Relaxed structures from a DFT study of these cases:
- N on O's site with added H near the interface of amorphous Al2O3 on bixbyite In2O3(001)
- N on O's site near the interface of amorphous Al2O3 on bixbyite In2O3(001)

They can include metastable forms and reference structures, such as a clean host or a free molecule. Learned potentials proposed many of the starting structures, and made any amorphous part.

A periodic cell (Al44HIn48NO137), relaxed in r2SCAN:
231
Lattice="10.1571 0 0 0 10.1571 0 0 0 26.5713" pbc="T T T"
O 6.491 4.046 0.12
O 1.957 4.535 0.253
O 3.876 9.487 0.342
In 2.673 7.782 0.94
In 7.873 2.708 1.111
In 0.082 4.976 1.068
In 7.596 7.767 1.134
In 0.209 9.844 1.057
In 5.286 0.587 1.243
In 2.702 2.806 1.223
In 5.337 5.447 1.244
O 9.311 1.254 2.087
O 1.194 6.45 2.132
O 6.304 9.11 2.129
O 4.198 4.047 2.223
O 4 6.806 2.326
O 1.715 9.18 2.404
O 3.657 1.353 2.539
O 8.738 4.148 2.475
O 6.786 6.349 2.516
O 9.069 8.671 2.462
O 6.501 1.754 2.62
O 1.366 3.647 2.671
In 7.822 0.133 3.316
In 2.651 5.257 3.306
In 0.476 7.772 3.642
In 9.973 2.684 3.674
In 5.513 7.77 3.661
In 4.912 2.689 3.756
In 2.66 0.164 3.981
In 7.785 5.234 4.051
O 3.998 8.733 4.749
O 1.344 1.71 4.822
O 6.439 3.686 4.824
O 9.101 6.819 4.794
O 6.786 9.201 4.848
O 8.738 1.279 4.864
O 3.651 4.148 4.899
O 1.724 6.365 4.872
O 6.314 6.447 5.229
O 1.245 9.118 5.202
O 4.097 1.342 5.271
O 9.201 4.039 5.254
In 0.149 0.501 6.218
In 2.682 2.711 6.215
In 7.774 2.703 6.228
In 5.216 4.905 6.233
In 0.152 5.593 6.212
In 2.665 7.784 6.208
In 7.75 7.789 6.201
In 5.226 9.973 6.201
O 6.335 1.367 7.185
O 1.261 4.051 7.194
O 4.093 6.446 7.182
O 9.177 9.126 7.174
O 8.722 6.365 7.545
O 3.642 9.21 7.534
O 1.717 1.285 7.569
O 9.112 1.731 7.64
O 6.794 4.131 7.555
O 1.328 6.819 7.639
O 6.408 8.756 7.618
O 4.021 3.666 7.665
In 7.748 0.171 8.405
In 2.676 5.244 8.418
In 4.861 7.796 8.74
In 0.5 2.706 8.754
In 5.57 2.709 8.775
In 9.933 7.783 8.754
In 2.688 0.173 9.092
In 7.758 5.261 9.087
O 6.407 6.838 9.84
O 1.326 8.762 9.849
O 4.024 1.73 9.918
O 9.111 3.673 9.854
O 3.632 6.379 9.938
O 8.706 9.213 9.94
O 6.795 1.285 9.961
O 1.712 4.129 9.976
O 1.263 1.366 10.337
O 6.364 4.076 10.3
O 9.174 6.443 10.335
O 4.095 9.15 10.317
In 5.191 0.533 11.342
In 2.688 2.686 11.333
In 7.783 2.739 11.275
In 0.126 4.873 11.29
In 5.237 5.612 11.283
In 2.665 7.803 11.257
In 7.696 7.796 11.301
In 0.126 9.998 11.268
O 4.145 4.026 12.167
O 9.229 1.406 12.345
O 1.22 6.416 12.305
O 6.287 9.163 12.307
O 8.752 4.122 12.647
O 6.755 6.394 12.625
O 3.989 6.854 12.647
O 9.09 8.784 12.636
O 1.656 9.17 12.606
O 6.441 1.84 12.661
O 1.353 3.642 12.743
O 3.637 1.316 12.819
In 7.747 0.191 13.344
In 2.718 5.257 13.365
In 0.401 7.717 13.764
In 4.911 2.72 13.887
In 10.039 2.728 13.953
In 5.341 7.762 14.019
In 7.829 5.302 14.129
In 2.614 10.11 14.217
O 3.8 4.25 14.807
O 8.905 6.971 14.822
O 7.127 8.972 14.931
O 1.183 1.383 15.106
O 6.66 3.552 15.108
O 8.727 1.146 15.173
O 6.113 6.161 15.249
O 2.088 6.286 15.21
N 4.084 9.01 15.185
O 5.893 1.11 15.258
O 9.302 4.151 15.355
O 1.032 8.878 15.419
H 6.597 9.673 15.366
Al 7.29 2.017 15.8
Al 8.135 7.997 16.023
Al 0.028 0.174 16.098
Al 4.66 0.231 16.234
Al 6.017 4.768 16.274
Al 3.037 4.959 16.274
O 1.573 3.905 16.408
O 3.515 1.496 16.577
Al 1.692 7.372 16.617
Al 0.039 4.815 16.719
Al 1.915 2.153 16.776
O 9.153 9.099 16.969
O 4.608 4.178 17.13
O 0.085 6.565 17.169
O 7.463 4.892 17.391
O 7.092 7.602 17.363
O 0.634 1.104 17.538
O 7.34 2.068 17.564
O 2.82 6.161 17.618
O 5.621 9.908 17.615
O 1.479 8.544 18.007
O 9.754 3.995 18.334
Al 8.004 3.493 18.419
Al 7.604 6.322 18.426
Al 9.898 8.156 18.396
O 2.382 2.849 18.522
Al 4.129 3.174 18.503
Al 5.868 8.308 18.586
Al 6.538 0.823 18.742
O 4.152 8.012 18.984
Al 0.767 0.743 19.283
Al 2.608 8.74 19.346
O 5.021 1.837 19.387
Al 1.055 3.639 19.399
Al 3.361 6.236 19.374
O 6.209 6.605 19.399
O 8.915 6.965 19.467
O 4.265 4.559 19.636
O 6.846 9.403 19.617
O 9.768 9.556 19.637
O 6.938 3.929 19.723
O 2.469 0.296 19.759
O 7.72 1.457 20.056
O 0.274 2.218 20.18
O 1.871 4.902 20.304
O 2.095 7.346 20.283
Al 5.927 5.321 20.587
Al 8.251 9.843 20.678
Al 3.937 1.038 20.772
Al 6.476 2.584 20.911
O 4.28 6.278 21.199
Al 8.563 6.794 21.269
Al 3.669 4.258 21.402
O 3.093 2.49 21.517
Al 9.251 2.282 21.577
Al 1.658 6.199 21.642
O 5.536 1.237 21.737
O 7.295 5.692 21.735
O 5.435 3.959 21.78
O 7.909 8.382 21.814
O 3.74 9.512 21.768
O 9.167 0.554 22.036
O 10.049 6.133 22.012
O 7.747 2.967 22.107
Al 3.994 7.736 22.184
O 0.149 3.402 22.514
O 2.511 4.691 22.727
Al 1.833 2.872 22.823
O 1.494 0.986 22.945
O 2.401 7.376 22.857
Al 6.928 4.257 23.078
Al 2.938 0.01 23.198
Al 6.945 8.307 23.348
Al 0.011 0.091 23.407
Al 9.953 4.968 23.407
Al 5.735 1.203 23.479
O 5.22 7.755 23.484
O 0.111 8.584 23.954
O 6.903 10.035 23.984
O 4.114 0.932 24.124
O 6.163 2.748 24.164
O 8.427 4.684 24.169
O 6.118 5.408 24.168
O 7.948 7.385 24.441
Al 1.756 7.723 24.537
O 1.667 3.155 24.606
O 0.851 5.892 24.564
O 2.493 9.371 24.656
O 9.498 1.067 24.789
Al 4.831 6.382 24.886
Al 2.334 4.881 25.131
O 4.117 4.608 25.328
Al 7.486 5.802 25.264
Al 7.929 0.366 25.376
O 3.137 6.833 25.438
Al 9.45 7.779 25.392
Al 0.474 2.264 25.576
Al 5.275 3.289 25.577
Al 3.233 0.489 25.746
O 6.021 6.756 26.287
O 0.878 8.088 26.324
O 8.612 9.159 26.306
O 4.227 2.025 26.431
O 1.598 1.185 26.531
O 6.947 1.188 26.518
O 8.791 6.35 26.544
O 9.592 3.24 26.555

A periodic cell (Al44HIn48NO137, charge +4, net moment 2 μB), relaxed in HSE06:
231
Lattice="10.1571 0 0 0 10.1571 0 0 0 26.5713" pbc="T T T"
O 6.483 4.071 0.115
O 1.954 4.5 0.316
O 3.873 9.504 0.347
In 2.678 7.813 0.977
In 7.874 2.73 1.113
In 0.084 4.98 1.109
In 0.212 9.865 1.086
In 5.295 0.59 1.244
In 7.622 7.787 1.169
In 2.72 2.795 1.272
In 5.365 5.463 1.286
O 9.314 1.277 2.089
O 1.204 6.461 2.145
O 6.319 9.124 2.137
O 4.213 4.059 2.236
O 4.012 6.819 2.344
O 1.72 9.2 2.42
O 8.748 4.156 2.482
O 6.805 6.371 2.533
O 9.085 8.698 2.479
O 3.681 1.355 2.555
O 6.51 1.763 2.611
O 1.388 3.651 2.711
In 7.83 0.159 3.315
In 2.665 5.27 3.311
In 0.493 7.788 3.645
In 9.988 2.693 3.677
In 5.528 7.791 3.665
In 4.937 2.701 3.754
In 2.679 0.178 3.99
In 7.807 5.248 4.053
O 1.363 1.718 4.843
O 6.458 3.702 4.827
O 9.127 6.83 4.8
O 4.026 8.758 4.774
O 8.761 1.29 4.868
O 3.676 4.166 4.908
O 1.748 6.383 4.886
O 6.808 9.222 4.857
O 6.339 6.467 5.235
O 1.273 9.131 5.213
O 4.12 1.364 5.283
O 9.218 4.055 5.258
In 0.172 0.515 6.198
In 2.704 2.732 6.195
In 7.797 2.716 6.199
In 5.236 4.927 6.203
In 0.179 5.609 6.188
In 2.691 7.808 6.194
In 7.778 7.805 6.176
In 5.251 9.994 6.185
O 6.363 1.378 7.195
O 1.289 4.081 7.194
O 4.125 6.467 7.194
O 9.212 9.143 7.183
O 6.809 4.141 7.548
O 8.764 6.396 7.546
O 1.739 1.31 7.599
O 9.129 1.742 7.637
O 6.443 8.774 7.62
O 3.672 9.226 7.574
O 4.035 3.689 7.673
O 1.371 6.854 7.657
In 7.784 0.178 8.357
In 2.709 5.279 8.37
In 0.519 2.726 8.7
In 5.589 2.72 8.711
In 4.899 7.819 8.701
In 9.983 7.816 8.716
In 7.791 5.268 9.027
In 2.717 0.204 9.091
O 9.152 3.696 9.834
O 1.746 4.169 9.945
O 6.439 6.858 9.852
O 1.359 8.799 9.945
O 8.741 9.238 9.94
O 6.828 1.266 9.957
O 4.073 1.761 9.955
O 3.671 6.411 9.953
O 6.384 4.068 10.279
O 9.205 6.467 10.305
O 1.296 1.401 10.388
O 4.138 9.184 10.361
In 7.807 2.727 11.185
In 2.719 2.784 11.241
In 0.185 4.938 11.193
In 5.245 5.609 11.176
In 7.782 7.785 11.229
In 0.134 10.016 11.245
In 5.276 0.541 11.28
In 2.738 7.843 11.262
O 4.14 4.123 12.203
O 1.307 6.466 12.216
O 9.222 1.381 12.359
O 6.31 9.124 12.395
O 8.794 4.125 12.548
O 6.794 6.288 12.582
O 9.108 8.779 12.63
O 6.472 1.836 12.656
O 1.431 3.715 12.742
O 4.039 6.936 12.732
O 3.682 1.421 12.834
O 1.704 9.215 12.835
In 7.757 0.162 13.358
In 2.708 5.38 13.415
In 10.024 2.808 13.732
In 4.941 2.877 13.745
In 0.456 7.703 13.73
In 5.674 7.583 13.826
In 2.546 0.371 14.131
In 7.813 5.147 14.065
O 8.971 6.715 14.587
O 3.821 4.426 14.871
O 0.953 1.415 15.015
O 6.532 3.648 15.056
O 1.785 6.636 15.073
O 7.16 8.819 15.062
O 8.442 1.123 15.186
O 5.669 1.258 15.245
N 4.098 8.943 15.191
O 9.13 3.833 15.331
O 6.176 6.28 15.424
O 9.957 8.948 15.594
Al 7.123 2.11 15.761
Al 8.55 7.876 15.776
H 6.713 9.246 15.808
Al 9.903 0.478 15.936
O 3.627 8.182 16.021
Al 4.681 0.347 16.298
O 3.135 1.09 16.251
O 1.507 3.781 16.272
Al 5.966 4.809 16.317
Al 3.079 4.627 16.434
Al 10.027 4.51 16.66
Al 1.758 2.058 16.791
Al 1.498 6.943 16.795
O 10.1 6.19 17.112
O 4.623 3.95 17.171
O 7.454 4.877 17.384
O 0.414 1.057 17.494
O 7.16 2.047 17.526
O 8.208 7.886 17.498
O 5.646 9.757 17.529
O 2.742 5.92 17.607
O 1.203 8.296 17.967
O 9.661 3.758 18.278
Al 7.761 6.355 18.336
O 2.343 2.802 18.403
Al 7.882 3.417 18.44
Al 4.092 3.14 18.65
Al 9.701 8.013 18.613
Al 6.431 0.805 18.764
Al 5.608 8.319 18.799
O 3.915 7.987 18.887
O 6.197 6.646 19.055
Al 0.568 0.703 19.289
O 4.827 1.642 19.273
Al 2.377 8.667 19.317
Al 0.978 3.583 19.376
Al 3.137 6.13 19.458
O 8.93 6.767 19.632
O 9.529 9.538 19.557
O 2.243 0.21 19.669
O 6.755 3.896 19.667
O 4.171 4.536 19.692
O 6.603 9.423 19.729
O 7.614 1.459 19.989
O 0.219 2.19 20.196
O 1.738 4.93 20.155
O 1.934 7.308 20.303
Al 5.873 5.384 20.517
Al 3.91 0.968 20.807
Al 8.099 9.858 20.755
Al 6.498 2.623 20.972
O 4.324 6.413 21.051
Al 8.544 6.764 21.406
O 3.066 2.439 21.47
Al 3.715 4.138 21.46
O 5.522 1.275 21.716
Al 9.295 2.294 21.678
O 7.208 5.714 21.655
Al 1.598 6.151 21.708
O 3.675 9.527 21.73
O 5.436 3.985 21.78
O 7.85 8.381 21.828
O 9.128 0.552 22.021
O 7.781 3.026 22.079
O 10.017 6.095 22.112
Al 3.979 7.742 22.201
O 0.163 3.412 22.555
O 2.491 4.673 22.581
O 1.457 0.988 22.925
Al 1.825 2.856 22.856
O 2.403 7.343 22.859
Al 6.907 4.284 23.113
Al 2.898 0.012 23.208
Al 10.142 0.084 23.431
Al 6.902 8.336 23.403
Al 5.702 1.224 23.494
Al 9.96 4.942 23.514
O 5.189 7.795 23.483
O 0.106 8.579 23.952
O 6.886 10.076 23.98
O 4.071 0.965 24.088
O 6.133 2.786 24.133
O 6.107 5.468 24.148
O 8.391 4.709 24.176
O 7.94 7.414 24.446
O 1.672 3.186 24.61
O 0.902 5.864 24.585
Al 1.754 7.718 24.576
O 2.494 9.368 24.656
O 9.488 1.098 24.773
Al 4.814 6.376 24.93
Al 2.343 4.901 25.245
O 4.112 4.608 25.292
Al 7.458 5.839 25.296
Al 7.922 0.402 25.39
Al 9.433 7.824 25.423
O 3.128 6.827 25.482
Al 0.481 2.284 25.602
Al 5.27 3.292 25.596
Al 3.219 0.502 25.763
O 6.013 6.753 26.3
O 0.878 8.104 26.326
O 8.606 9.201 26.319
O 4.216 2.028 26.426
O 1.591 1.193 26.534
O 6.923 1.24 26.497
O 9.586 3.273 26.549
O 8.787 6.386 26.548

A periodic cell (Al44HIn48NO137, charge +4, net moment 2 μB), relaxed in HSE06:
231
Lattice="10.1571 0 0 0 10.1571 0 0 0 26.5713" pbc="T T T"
O 6.489 4.077 0.105
O 1.955 4.501 0.311
O 3.875 9.502 0.343
In 2.679 7.812 0.973
In 7.875 2.729 1.106
In 0.084 4.98 1.105
In 0.211 9.865 1.08
In 5.296 0.59 1.237
In 7.622 7.787 1.165
In 2.719 2.794 1.266
In 5.364 5.462 1.281
O 9.313 1.276 2.08
O 1.205 6.461 2.137
O 6.318 9.123 2.13
O 4.214 4.057 2.228
O 4.011 6.817 2.338
O 1.719 9.199 2.411
O 3.68 1.353 2.547
O 8.746 4.154 2.475
O 6.804 6.37 2.526
O 9.084 8.699 2.473
O 6.509 1.762 2.603
O 1.385 3.65 2.703
In 7.828 0.158 3.308
In 2.663 5.268 3.302
In 0.49 7.786 3.636
In 4.934 2.698 3.746
In 9.985 2.691 3.668
In 5.526 7.79 3.657
In 2.677 0.177 3.98
In 7.804 5.245 4.045
O 1.359 1.714 4.831
O 6.455 3.699 4.816
O 9.123 6.827 4.788
O 4.023 8.757 4.761
O 6.804 9.22 4.848
O 8.757 1.288 4.858
O 3.672 4.162 4.897
O 1.744 6.38 4.874
O 9.214 4.051 5.248
O 6.336 6.464 5.224
O 1.269 9.129 5.202
O 4.117 1.361 5.274
In 0.168 0.512 6.186
In 2.698 2.728 6.183
In 7.793 2.712 6.189
In 5.232 4.923 6.191
In 0.174 5.605 6.174
In 2.687 7.805 6.18
In 7.772 7.802 6.165
In 5.246 9.99 6.174
O 6.358 1.373 7.184
O 1.28 4.075 7.18
O 4.119 6.463 7.171
O 9.205 9.14 7.166
O 6.802 4.134 7.535
O 8.758 6.39 7.531
O 1.732 1.307 7.585
O 9.122 1.738 7.626
O 1.364 6.848 7.636
O 6.438 8.771 7.609
O 3.667 9.223 7.559
O 4.029 3.684 7.66
In 7.778 0.174 8.346
In 2.7 5.274 8.348
In 0.51 2.722 8.69
In 5.581 2.711 8.697
In 4.893 7.811 8.682
In 9.978 7.811 8.694
In 7.788 5.258 9.011
In 2.709 0.2 9.074
O 9.142 3.689 9.828
O 6.434 6.843 9.826
O 4.065 1.752 9.937
O 1.735 4.172 9.933
O 3.658 6.405 9.919
O 1.351 8.794 9.914
O 8.737 9.233 9.922
O 6.821 1.258 9.951
O 6.374 4.052 10.263
O 9.208 6.462 10.284
O 4.124 9.175 10.346
O 1.285 1.401 10.37
In 5.235 5.594 11.144
In 7.792 2.719 11.179
In 2.71 2.784 11.22
In 0.175 4.936 11.186
In 2.718 7.83 11.23
In 7.781 7.775 11.203
In 0.127 10.013 11.229
In 5.264 0.528 11.263
O 4.135 4.111 12.188
O 1.296 6.468 12.223
O 9.208 1.38 12.351
O 6.312 9.107 12.35
O 8.769 4.123 12.533
O 6.811 6.267 12.545
O 9.094 8.77 12.616
O 6.45 1.809 12.665
O 1.419 3.721 12.729
O 4.049 6.886 12.653
O 3.658 1.439 12.807
O 1.654 9.246 12.776
In 7.752 0.145 13.335
In 2.708 5.379 13.398
In 9.999 2.823 13.717
In 4.923 2.864 13.731
In 0.459 7.725 13.734
In 5.675 7.551 13.758
In 2.49 0.409 14.084
In 7.812 5.149 14.068
O 8.977 6.728 14.589
N 3.889 8.808 14.727
O 3.81 4.422 14.861
O 0.913 1.442 15.007
O 7.117 8.794 15.029
O 6.511 3.556 15.072
O 1.861 6.746 15.08
O 8.392 1.118 15.19
O 5.584 1.112 15.314
O 9.157 3.902 15.3
O 6.182 6.209 15.349
O 9.926 8.976 15.587
H 6.67 9.296 15.723
Al 7.016 2.002 15.791
Al 8.529 7.896 15.761
Al 9.868 0.502 15.934
O 3.956 8.7 15.964
O 3.076 1.058 16.246
O 1.511 3.799 16.274
Al 5.969 4.766 16.293
Al 3.087 4.632 16.432
Al 4.592 0.28 16.452
Al 10.034 4.537 16.654
Al 1.735 2.069 16.786
Al 1.528 6.97 16.797
O 10.138 6.21 17.122
O 4.619 3.936 17.165
O 7.442 4.882 17.374
O 0.387 1.075 17.491
O 7.145 2.033 17.55
O 8.203 7.873 17.486
O 2.777 5.942 17.595
O 5.668 9.764 17.625
O 1.217 8.318 17.962
O 9.657 3.77 18.264
Al 7.747 6.355 18.336
O 2.338 2.804 18.398
Al 7.878 3.422 18.424
Al 9.71 7.996 18.593
Al 4.086 3.142 18.653
Al 6.441 0.803 18.814
O 3.914 8 18.896
Al 5.613 8.328 18.858
O 6.195 6.65 19.073
Al 0.558 0.703 19.281
O 4.82 1.646 19.28
Al 2.375 8.675 19.328
Al 0.972 3.587 19.369
Al 3.144 6.139 19.455
O 9.53 9.525 19.55
O 8.929 6.76 19.623
O 2.236 0.22 19.668
O 6.764 3.896 19.668
O 4.176 4.541 19.689
O 6.604 9.421 19.803
O 7.629 1.459 20.015
O 1.742 4.932 20.144
O 0.213 2.194 20.186
O 1.929 7.308 20.299
Al 5.877 5.383 20.522
Al 3.908 0.976 20.813
Al 8.12 9.844 20.774
Al 6.503 2.63 20.981
O 4.324 6.417 21.051
Al 8.553 6.755 21.401
O 3.064 2.446 21.468
Al 3.716 4.142 21.458
O 5.518 1.286 21.719
Al 9.291 2.292 21.67
O 7.212 5.712 21.657
Al 1.601 6.151 21.705
O 3.674 9.529 21.727
O 5.437 3.991 21.779
O 7.879 8.369 21.845
O 9.144 0.55 22.024
O 7.784 3.027 22.089
O 10.022 6.087 22.108
Al 3.982 7.745 22.203
O 0.163 3.408 22.547
O 2.49 4.678 22.576
O 1.465 0.989 22.927
Al 1.824 2.857 22.852
O 2.404 7.346 22.855
Al 6.912 4.285 23.117
Al 2.902 0.011 23.208
Al 10.153 0.084 23.435
Al 6.912 8.33 23.405
Al 5.707 1.224 23.495
Al 9.964 4.937 23.512
O 5.194 7.796 23.48
O 0.108 8.577 23.952
O 6.893 10.074 23.974
O 4.077 0.96 24.088
O 6.135 2.787 24.131
O 6.111 5.469 24.148
O 8.396 4.708 24.179
O 7.942 7.409 24.454
O 1.67 3.192 24.604
O 0.903 5.866 24.582
Al 1.754 7.717 24.573
O 2.494 9.367 24.654
O 9.493 1.097 24.773
Al 4.817 6.377 24.929
Al 2.345 4.905 25.242
O 4.113 4.609 25.288
Al 7.46 5.832 25.302
Al 7.926 0.4 25.386
Al 9.436 7.819 25.423
O 3.13 6.826 25.476
Al 0.483 2.287 25.599
Al 5.272 3.293 25.593
Al 3.221 0.502 25.761
O 6.012 6.754 26.299
O 0.88 8.102 26.323
O 8.61 9.2 26.316
O 4.218 2.029 26.422
O 1.595 1.194 26.529
O 6.924 1.24 26.489
O 9.588 3.273 26.544
O 8.79 6.382 26.551

A periodic cell (Al44HIn48NO137, charge +3, net moment 1 μB), relaxed in HSE06:
231
Lattice="10.1571 0 0 0 10.1571 0 0 0 26.5713" pbc="T T T"
O 6.461 4.037 0.13
O 1.944 4.49 0.301
O 3.862 9.49 0.353
In 2.666 7.798 0.974
In 7.862 2.71 1.115
In 0.075 4.963 1.105
In 0.2 9.852 1.084
In 5.284 0.579 1.246
In 7.611 7.772 1.162
In 2.708 2.787 1.266
In 5.355 5.447 1.282
O 9.302 1.262 2.094
O 1.19 6.448 2.144
O 6.309 9.11 2.135
O 4.197 4.051 2.238
O 4.001 6.807 2.339
O 1.707 9.188 2.42
O 8.733 4.145 2.483
O 6.792 6.36 2.531
O 9.071 8.684 2.476
O 3.666 1.347 2.555
O 6.495 1.749 2.616
O 1.37 3.642 2.703
In 7.818 0.147 3.322
In 2.649 5.26 3.315
In 0.478 7.777 3.649
In 9.972 2.687 3.683
In 5.514 7.783 3.668
In 4.921 2.693 3.759
In 2.662 0.171 3.994
In 7.792 5.242 4.058
O 1.347 1.713 4.843
O 6.442 3.696 4.83
O 9.108 6.826 4.805
O 4.008 8.751 4.771
O 8.743 1.287 4.872
O 3.66 4.158 4.908
O 1.73 6.378 4.886
O 6.79 9.215 4.858
O 6.323 6.46 5.234
O 1.252 9.127 5.213
O 4.103 1.357 5.283
O 9.201 4.052 5.262
In 0.154 0.511 6.21
In 2.686 2.727 6.205
In 7.779 2.714 6.215
In 5.218 4.922 6.213
In 0.158 5.608 6.204
In 2.671 7.803 6.203
In 7.758 7.803 6.189
In 5.233 9.99 6.196
O 6.343 1.379 7.201
O 1.271 4.077 7.195
O 4.104 6.466 7.189
O 9.188 9.143 7.19
O 1.719 1.308 7.596
O 9.112 1.742 7.642
O 6.791 4.145 7.558
O 8.737 6.394 7.555
O 6.42 8.774 7.623
O 3.65 9.226 7.569
O 4.021 3.688 7.671
O 1.341 6.849 7.658
In 7.761 0.181 8.38
In 2.69 5.276 8.382
In 0.501 2.726 8.718
In 5.573 2.728 8.736
In 4.875 7.819 8.714
In 9.952 7.815 8.739
In 2.696 0.205 9.096
In 7.76 5.281 9.054
O 9.126 3.7 9.841
O 1.722 4.163 9.948
O 3.651 6.412 9.94
O 6.414 6.872 9.87
O 1.331 8.806 9.922
O 6.804 1.287 9.964
O 4.047 1.763 9.95
O 8.713 9.243 9.956
O 6.362 4.092 10.297
O 9.166 6.474 10.322
O 1.273 1.403 10.38
O 4.114 9.19 10.352
In 7.787 2.744 11.214
In 0.155 4.935 11.208
In 5.226 5.638 11.224
In 5.245 0.552 11.301
In 2.697 2.773 11.264
In 2.704 7.842 11.25
In 7.736 7.803 11.277
In 0.117 10.025 11.267
O 4.127 4.109 12.2
O 1.279 6.464 12.195
O 9.208 1.404 12.374
O 6.277 9.16 12.409
O 8.763 4.144 12.571
O 6.747 6.363 12.641
O 9.08 8.794 12.647
O 6.455 1.857 12.663
O 1.403 3.725 12.736
O 4.013 6.917 12.689
O 3.666 1.417 12.827
O 1.663 9.224 12.771
In 7.735 0.185 13.377
In 2.695 5.37 13.403
In 0.457 7.71 13.714
In 10.014 2.829 13.78
In 4.927 2.865 13.768
In 5.543 7.662 13.923
In 7.805 5.209 14.089
In 2.62 0.257 14.151
O 9.008 6.744 14.629
O 3.856 4.442 14.855
O 1.04 1.424 15.007
O 1.798 6.606 15.025
O 6.568 3.624 15.077
N 4.027 8.93 15.103
O 7.202 8.876 15.079
O 5.69 1.19 15.236
O 8.501 1.208 15.18
O 9.23 3.994 15.337
O 6.192 6.275 15.423
O 9.999 8.992 15.589
Al 7.1 2.072 15.779
Al 8.581 7.938 15.774
H 6.745 9.297 15.821
Al 9.962 0.523 15.922
O 3.482 8.199 16.061
Al 4.644 0.246 16.246
O 1.567 3.83 16.3
Al 5.997 4.806 16.313
O 3.225 1.188 16.371
Al 3.134 4.667 16.426
Al 10.138 4.663 16.671
Al 1.737 7.13 16.732
Al 1.809 2.096 16.798
O 4.659 3.955 17.161
O 0.15 6.345 17.196
O 7.475 4.91 17.386
O 0.443 1.102 17.487
O 7.201 2.051 17.54
O 8.243 7.859 17.485
O 5.654 9.746 17.519
O 2.848 5.974 17.594
O 1.316 8.412 17.958
O 9.709 3.85 18.268
Al 7.737 6.382 18.347
O 2.363 2.822 18.434
Al 7.933 3.459 18.407
Al 9.834 7.875 18.527
Al 4.117 3.128 18.623
Al 6.454 0.798 18.753
Al 5.622 8.331 18.777
O 3.943 8.005 18.97
O 6.183 6.649 19.07
Al 0.584 0.677 19.258
O 4.87 1.659 19.296
Al 1 3.585 19.377
Al 3.175 6.148 19.442
Al 2.406 8.7 19.358
O 9.588 9.466 19.518
O 8.947 6.726 19.613
O 2.277 0.247 19.716
O 6.806 3.879 19.664
O 4.215 4.535 19.664
O 6.645 9.404 19.701
O 7.639 1.42 20.008
O 0.208 2.18 20.154
O 1.799 4.911 20.182
O 1.911 7.3 20.275
Al 5.879 5.345 20.5
Al 8.156 9.81 20.701
Al 3.884 0.972 20.791
Al 6.489 2.588 20.949
O 4.295 6.366 21.075
Al 3.696 4.165 21.433
Al 8.553 6.736 21.375
O 3.059 2.451 21.469
Al 9.274 2.266 21.628
O 5.501 1.257 21.717
O 7.207 5.696 21.65
Al 1.607 6.143 21.691
O 3.675 9.509 21.734
O 5.429 3.965 21.763
O 7.87 8.354 21.809
O 9.159 0.521 21.993
O 7.765 2.987 22.081
O 10.025 6.075 22.095
Al 3.981 7.729 22.197
O 0.152 3.386 22.517
O 2.487 4.668 22.608
Al 1.819 2.849 22.838
O 2.398 7.338 22.848
O 1.469 0.977 22.936
Al 6.901 4.26 23.093
Al 2.907 10.154 23.209
Al 10.147 0.075 23.416
Al 6.914 8.321 23.374
Al 5.702 1.21 23.481
Al 9.965 4.917 23.49
O 5.199 7.773 23.471
O 0.108 8.571 23.952
O 6.889 10.058 23.968
O 4.078 0.942 24.1
O 6.13 2.767 24.136
O 6.107 5.441 24.145
O 8.395 4.694 24.16
O 7.94 7.405 24.437
O 1.64 3.183 24.597
O 0.887 5.86 24.579
Al 1.751 7.704 24.563
O 2.497 9.349 24.655
O 9.481 1.081 24.764
Al 4.814 6.355 24.92
Al 2.332 4.889 25.223
O 4.104 4.59 25.29
Al 7.465 5.83 25.272
Al 7.916 0.382 25.38
Al 9.435 7.807 25.415
O 3.126 6.81 25.467
Al 0.466 2.269 25.592
Al 5.261 3.273 25.591
Al 3.214 0.485 25.761
O 6.011 6.732 26.293
O 0.875 8.091 26.326
O 8.604 9.183 26.315
O 4.206 2.013 26.429
O 1.582 1.181 26.527
O 6.921 1.211 26.5
O 8.781 6.37 26.541
O 9.575 3.251 26.552
